Relaxed structures from a DFT study of PCl3 adsorbed on Ru(0001), with a full layer of H in fcc hollows

They can include metastable forms and reference structures, such as a clean host or a free molecule. Learned potentials proposed many of the starting structures, and made any amorphous part.

A slab (Cl3H16PRu64), relaxed in r2SCAN+rVV10 with the first 32 atoms held:
84
Lattice="10.788 0 0 -5.394 9.3427 0 0 0 28" pbc="T T F"
Ru 0 1.557 5
Ru 2.697 1.557 5
Ru 5.394 1.557 5
Ru 8.091 1.557 5
Ru -1.349 3.893 5
Ru 1.349 3.893 5
Ru 4.045 3.893 5
Ru 6.743 3.893 5
Ru -2.697 6.229 5
Ru 0 6.229 5
Ru 2.697 6.229 5
Ru 5.394 6.229 5
Ru -4.045 8.564 5
Ru -1.349 8.564 5
Ru 1.349 8.564 5
Ru 4.045 8.564 5
Ru 1.349 0.779 7.126
Ru 4.045 0.779 7.126
Ru 6.743 0.779 7.126
Ru 9.44 0.779 7.126
Ru 0 3.114 7.126
Ru 2.697 3.114 7.126
Ru 5.394 3.114 7.126
Ru 8.091 3.114 7.126
Ru -1.349 5.45 7.126
Ru 1.349 5.45 7.126
Ru 4.045 5.45 7.126
Ru 6.743 5.45 7.126
Ru -2.697 7.786 7.126
Ru 0 7.786 7.126
Ru 2.697 7.786 7.126
Ru 5.394 7.786 7.126
Ru 0.003 1.556 9.231
Ru 2.702 1.558 9.229
Ru 5.4 1.557 9.227
Ru 8.095 1.555 9.232
Ru -1.334 3.895 9.23
Ru 1.352 3.909 9.241
Ru 4.045 3.893 9.232
Ru 6.746 3.888 9.227
Ru -2.69 6.226 9.23
Ru 0.018 6.218 9.24
Ru 2.685 6.218 9.242
Ru 5.395 6.224 9.229
Ru -4.04 8.561 9.218
Ru -1.342 8.56 9.23
Ru 1.354 8.551 9.23
Ru 4.048 8.563 9.23
Ru 1.352 0.768 11.325
Ru 4.049 0.774 11.33
Ru 6.749 0.777 11.332
Ru 9.444 0.777 11.341
Ru -0.009 3.094 11.326
Ru 2.715 3.096 11.32
Ru 5.4 3.111 11.334
Ru 8.096 3.11 11.332
Ru -1.365 5.441 11.324
Ru 4.07 5.444 11.32
Ru 6.748 5.449 11.33
Ru -2.699 7.787 11.329
Ru 0 7.804 11.324
Ru 2.711 7.804 11.326
Ru 5.405 7.788 11.325
Ru 1.356 5.446 11.794
H 1.354 2.317 12.344
H -1.359 7.012 12.342
H 4.064 7.014 12.344
H 5.392 0.011 12.369
H 8.102 0.007 12.376
H 4.064 2.322 12.371
H 6.748 2.333 12.367
H 9.439 2.322 12.375
H -0.134 4.592 12.393
H 2.831 4.591 12.395
H 5.416 4.662 12.371
H 8.081 4.669 12.369
H -4.035 7.007 12.37
H 1.355 7.163 12.393
H -5.381 9.336 12.372
H -2.692 9.334 12.37
P 1.351 5.449 14.019
Cl 1.299 3.646 14.972
Cl 2.939 6.307 14.971
Cl -0.185 6.397 14.972

A slab (Cl3H16PRu64), relaxed in rev-vdW-DF2 with the first 32 atoms held:
84
Lattice="10.8452 0 0 -5.4226 9.3922 0 0 0 28.1484" pbc="T T F"
Ru 0 1.565 5.027
Ru 2.711 1.565 5.027
Ru 5.423 1.565 5.027
Ru 8.134 1.565 5.027
Ru -1.356 3.914 5.027
Ru 1.356 3.914 5.027
Ru 4.066 3.914 5.027
Ru 6.779 3.914 5.027
Ru -2.711 6.262 5.027
Ru 0 6.262 5.027
Ru 2.711 6.262 5.027
Ru 5.423 6.262 5.027
Ru -4.066 8.609 5.027
Ru -1.356 8.609 5.027
Ru 1.356 8.609 5.027
Ru 4.066 8.609 5.027
Ru 1.356 0.783 7.164
Ru 4.066 0.783 7.164
Ru 6.779 0.783 7.164
Ru 9.49 0.783 7.164
Ru 0 3.131 7.164
Ru 2.711 3.131 7.164
Ru 5.423 3.131 7.164
Ru 8.134 3.131 7.164
Ru -1.356 5.479 7.164
Ru 1.356 5.479 7.164
Ru 4.066 5.479 7.164
Ru 6.779 5.479 7.164
Ru -2.711 7.827 7.164
Ru 0 7.827 7.164
Ru 2.711 7.827 7.164
Ru 5.423 7.827 7.164
Ru 0.003 1.564 9.277
Ru 2.716 1.567 9.277
Ru 5.429 1.565 9.276
Ru 8.139 1.563 9.279
Ru -1.343 3.915 9.277
Ru 1.36 3.928 9.294
Ru 4.067 3.914 9.28
Ru 6.782 3.909 9.275
Ru -2.704 6.259 9.277
Ru 0.018 6.252 9.292
Ru 2.701 6.251 9.294
Ru 5.424 6.257 9.277
Ru -4.062 8.607 9.268
Ru -1.35 8.605 9.277
Ru 1.361 8.598 9.277
Ru 4.07 8.608 9.277
Ru 1.36 0.773 11.384
Ru 4.07 0.779 11.388
Ru 6.784 0.781 11.39
Ru 9.493 0.781 11.398
Ru -0.009 3.11 11.385
Ru 2.729 3.113 11.38
Ru 5.429 3.127 11.392
Ru 8.139 3.127 11.39
Ru -1.372 5.47 11.383
Ru 4.091 5.473 11.38
Ru 6.783 5.478 11.388
Ru -2.712 7.828 11.387
Ru 0 7.845 11.383
Ru 2.725 7.845 11.385
Ru 5.433 7.828 11.384
Ru 1.363 5.475 11.797
H 5.418 0.012 12.437
H 8.148 0.009 12.442
H 1.36 2.334 12.414
H 4.085 2.332 12.438
H 6.784 2.345 12.434
H 9.489 2.332 12.442
H 5.445 4.688 12.438
H 8.122 4.694 12.437
H -4.058 7.044 12.437
H -1.362 7.048 12.412
H 4.081 7.047 12.414
H -5.412 9.386 12.438
H -2.706 9.385 12.437
H -0.141 4.61 12.452
H 2.856 4.614 12.454
H 1.36 7.21 12.452
P 1.357 5.478 14.079
Cl -0.226 6.382 15.048
Cl 1.364 3.657 15.05
Cl 2.929 6.397 15.05

A slab (Cl3H16PRu64), relaxed in vdW-DF2 with the first 32 atoms held:
84
Lattice="11.1785 0 0 -5.5893 9.6809 0 0 0 29.0136" pbc="T T F"
Ru 0 1.613 5.181
Ru 2.795 1.613 5.181
Ru 5.589 1.613 5.181
Ru 8.384 1.613 5.181
Ru -1.398 4.034 5.181
Ru 1.398 4.034 5.181
Ru 4.191 4.034 5.181
Ru 6.987 4.034 5.181
Ru -2.795 6.455 5.181
Ru 0 6.455 5.181
Ru 2.795 6.455 5.181
Ru 5.589 6.455 5.181
Ru -4.191 8.874 5.181
Ru -1.398 8.874 5.181
Ru 1.398 8.874 5.181
Ru 4.191 8.874 5.181
Ru 1.398 0.807 7.384
Ru 4.191 0.807 7.384
Ru 6.987 0.807 7.384
Ru 9.782 0.807 7.384
Ru 0 3.227 7.384
Ru 2.795 3.227 7.384
Ru 5.589 3.227 7.384
Ru 8.384 3.227 7.384
Ru -1.398 5.647 7.384
Ru 1.398 5.647 7.384
Ru 4.191 5.647 7.384
Ru 6.987 5.647 7.384
Ru -2.795 8.068 7.384
Ru 0 8.068 7.384
Ru 2.795 8.068 7.384
Ru 5.589 8.068 7.384
Ru -4.186 8.871 9.548
Ru 0.003 1.611 9.563
Ru 2.8 1.613 9.563
Ru 5.596 1.613 9.56
Ru 8.388 1.611 9.565
Ru -1.383 4.035 9.565
Ru 4.192 4.034 9.566
Ru 6.99 4.028 9.56
Ru 1.402 4.054 9.578
Ru 0.022 6.441 9.576
Ru 2.78 6.44 9.578
Ru -2.789 6.452 9.562
Ru 5.592 6.45 9.562
Ru -1.392 8.87 9.562
Ru 1.403 8.861 9.565
Ru 4.196 8.873 9.563
Ru 1.401 0.796 11.735
Ru 4.195 0.804 11.741
Ru 6.992 0.805 11.742
Ru -0.01 3.204 11.733
Ru 2.81 3.205 11.727
Ru 5.595 3.224 11.745
Ru 8.388 3.224 11.742
Ru -1.418 5.64 11.729
Ru 4.219 5.645 11.727
Ru 6.991 5.647 11.74
Ru -2.798 8.07 11.737
Ru -0.004 8.089 11.729
Ru 2.81 8.088 11.733
Ru 5.6 8.069 11.734
Ru 9.785 0.805 11.751
Ru 1.405 5.643 12.263
H 1.399 2.402 12.742
H -1.409 7.268 12.739
H 4.209 7.268 12.742
H 5.586 0.016 12.768
H 8.392 0.013 12.772
H 4.21 2.408 12.768
H 6.99 2.418 12.762
H 9.774 2.407 12.772
H -0.137 4.761 12.781
H 2.933 4.761 12.784
H 5.609 4.831 12.768
H 8.369 4.835 12.767
H -4.186 7.261 12.766
H 1.398 7.419 12.781
H -5.582 9.677 12.767
H -2.792 9.676 12.766
P 1.401 5.645 14.595
Cl 1.408 3.784 15.576
Cl -0.215 6.57 15.575
Cl 3.009 6.583 15.576
